Relaxed surfaces of Pu2Ir3Ga (R-3m)

Miller indices refer to the conventional cell with roughly a = 5.6 Å, c = 12.1 Å. A slab's termination, or an adsorbate's site, needn't be the most stable one. Unless it was free, the lattice is the bulk crystal's, which may come from another functional.

A (01-12) slab (8 Ga, 24 Ir and 16 Pu atoms, net moment 79.9 μB), relaxed in RPBE:
48
Lattice="5.201 0 0 0 11.2057 0 0 0 30.4455" pbc="T T F"
Ga 5.061 5.603 7.621
Ir 2.368 5.603 7.952
Pu 1.452 2.835 8.519
Pu 1.452 8.37 8.519
Ir 4.13 4.158 9.539
Ir 4.13 7.048 9.539
Ir 4.172 1.299 9.609
Ir 4.172 9.906 9.609
Pu 1.649 0 10.48
Pu 1.546 5.603 10.522
Ir 0.435 2.798 11.398
Ga 3.013 2.791 11.414
Ir 0.435 8.407 11.398
Ga 3.013 8.414 11.414
Pu 4.465 0 12.351
Pu 4.414 5.603 12.358
Ir 1.935 1.395 13.326
Ir 1.909 4.194 13.323
Ir 1.909 7.012 13.323
Ir 1.935 9.811 13.326
Pu 4.609 2.802 14.28
Pu 4.609 8.403 14.28
Ga 0.834 0 15.231
Ir 3.439 0 15.22
Ga 0.821 5.603 15.214
Ir 3.417 5.603 15.226
Pu 2.247 2.801 16.166
Pu 2.247 8.405 16.166
Ir 4.947 1.409 17.123
Ir 4.921 4.208 17.12
Ir 4.921 6.998 17.12
Ir 4.947 9.797 17.123
Pu 2.442 0 18.087
Pu 2.391 5.603 18.095
Ir 1.22 2.804 19.048
Ga 3.842 2.811 19.032
Ir 1.22 8.401 19.048
Ga 3.842 8.394 19.032
Pu 0.109 0 19.923
Pu 0.006 5.603 19.966
Ir 2.684 4.304 20.836
Ir 2.684 6.902 20.836
Ir 2.726 1.445 20.907
Ir 2.726 9.761 20.907
Pu 0.202 2.767 21.927
Pu 0.202 8.438 21.927
Ir 4.488 0 22.494
Ga 1.795 0 22.824

A (01-12) slab with H added as an adsorbate (16 Ga, 1 H, 48 Ir and 32 Pu atoms, net moment 159.9 μB), relaxed in RPBE with the first 52 atoms held:
97
Lattice="10.4021 0 0 0 11.2057 0 0 0 30.4455" pbc="T T F"
Ga 5.061 5.603 6.371
Ga 10.262 5.603 6.371
Ir 2.368 5.603 6.702
Ir 7.569 5.603 6.702
Pu 1.452 2.835 7.269
Pu 6.653 2.835 7.269
Pu 1.452 8.37 7.269
Pu 6.653 8.37 7.269
Ir 4.13 4.158 8.289
Ir 9.331 4.158 8.289
Ir 4.13 7.048 8.289
Ir 9.331 7.048 8.289
Ir 4.172 1.299 8.359
Ir 9.373 1.299 8.359
Ir 4.172 9.906 8.359
Ir 9.373 9.906 8.359
Pu 1.649 0 9.23
Pu 6.85 0 9.23
Pu 1.546 5.603 9.272
Pu 6.747 5.603 9.272
Ir 0.435 2.798 10.148
Ir 5.636 2.798 10.148
Ir 0.435 8.407 10.148
Ir 5.636 8.407 10.148
Ga 3.013 2.791 10.164
Ga 8.214 2.791 10.164
Ga 3.013 8.414 10.164
Ga 8.214 8.414 10.164
Pu 4.465 0 11.101
Pu 9.666 0 11.101
Pu 4.414 5.603 11.108
Pu 9.615 5.603 11.108
Ir 1.935 1.395 12.076
Ir 7.136 1.395 12.076
Ir 1.909 4.194 12.073
Ir 7.11 4.194 12.073
Ir 1.909 7.012 12.073
Ir 7.11 7.012 12.073
Ir 1.935 9.811 12.076
Ir 7.136 9.811 12.076
Pu 4.609 2.802 13.03
Pu 9.81 2.802 13.03
Pu 4.609 8.403 13.03
Pu 9.81 8.403 13.03
Ga 0.834 0 13.981
Ir 3.439 0 13.97
Ga 6.035 0 13.981
Ir 8.64 0 13.97
Ga 0.821 5.603 13.964
Ir 3.417 5.603 13.976
Ga 6.022 5.603 13.964
Ir 8.618 5.603 13.976
Pu 2.247 2.803 14.917
Pu 7.448 2.799 14.915
Pu 2.247 8.403 14.917
Pu 7.448 8.406 14.915
Ir 4.947 1.409 15.869
Ir 10.148 1.409 15.868
Ir 4.92 4.21 15.873
Ir 10.127 4.205 15.867
Ir 4.921 6.996 15.873
Ir 10.126 6.999 15.869
Ir 4.948 9.797 15.869
Ir 10.15 9.793 15.868
Pu 2.443 0 16.838
Pu 7.644 0 16.835
Pu 7.603 5.602 16.839
Pu 2.393 5.604 16.865
Ir 1.221 2.799 17.805
Ga 3.843 2.808 17.776
Ir 6.422 2.804 17.796
Ga 9.047 2.811 17.781
Ir 1.219 8.406 17.81
Ga 3.842 8.399 17.774
Ir 6.42 8.4 17.797
Ga 9.046 8.394 17.781
Pu 0.112 0 18.673
Pu 5.307 0 18.666
Pu 0.015 5.603 18.715
Pu 5.216 5.602 18.7
Ir 2.681 4.25 19.624
Ir 7.888 4.304 19.585
Ir 7.887 6.901 19.585
Ir 2.685 6.958 19.624
Ir 2.727 1.446 19.653
Ir 7.926 1.441 19.655
Ir 2.73 9.759 19.654
Ir 7.924 9.764 19.654
Pu 0.153 2.759 20.687
Pu 5.429 2.76 20.677
H 3.094 5.605 20.745
Pu 0.154 8.446 20.686
Pu 5.428 8.445 20.676
Ir 4.49 0.003 21.233
Ir 9.689 11.204 21.248
Ga 1.794 -0.001 21.565
Ga 6.996 -0.001 21.575
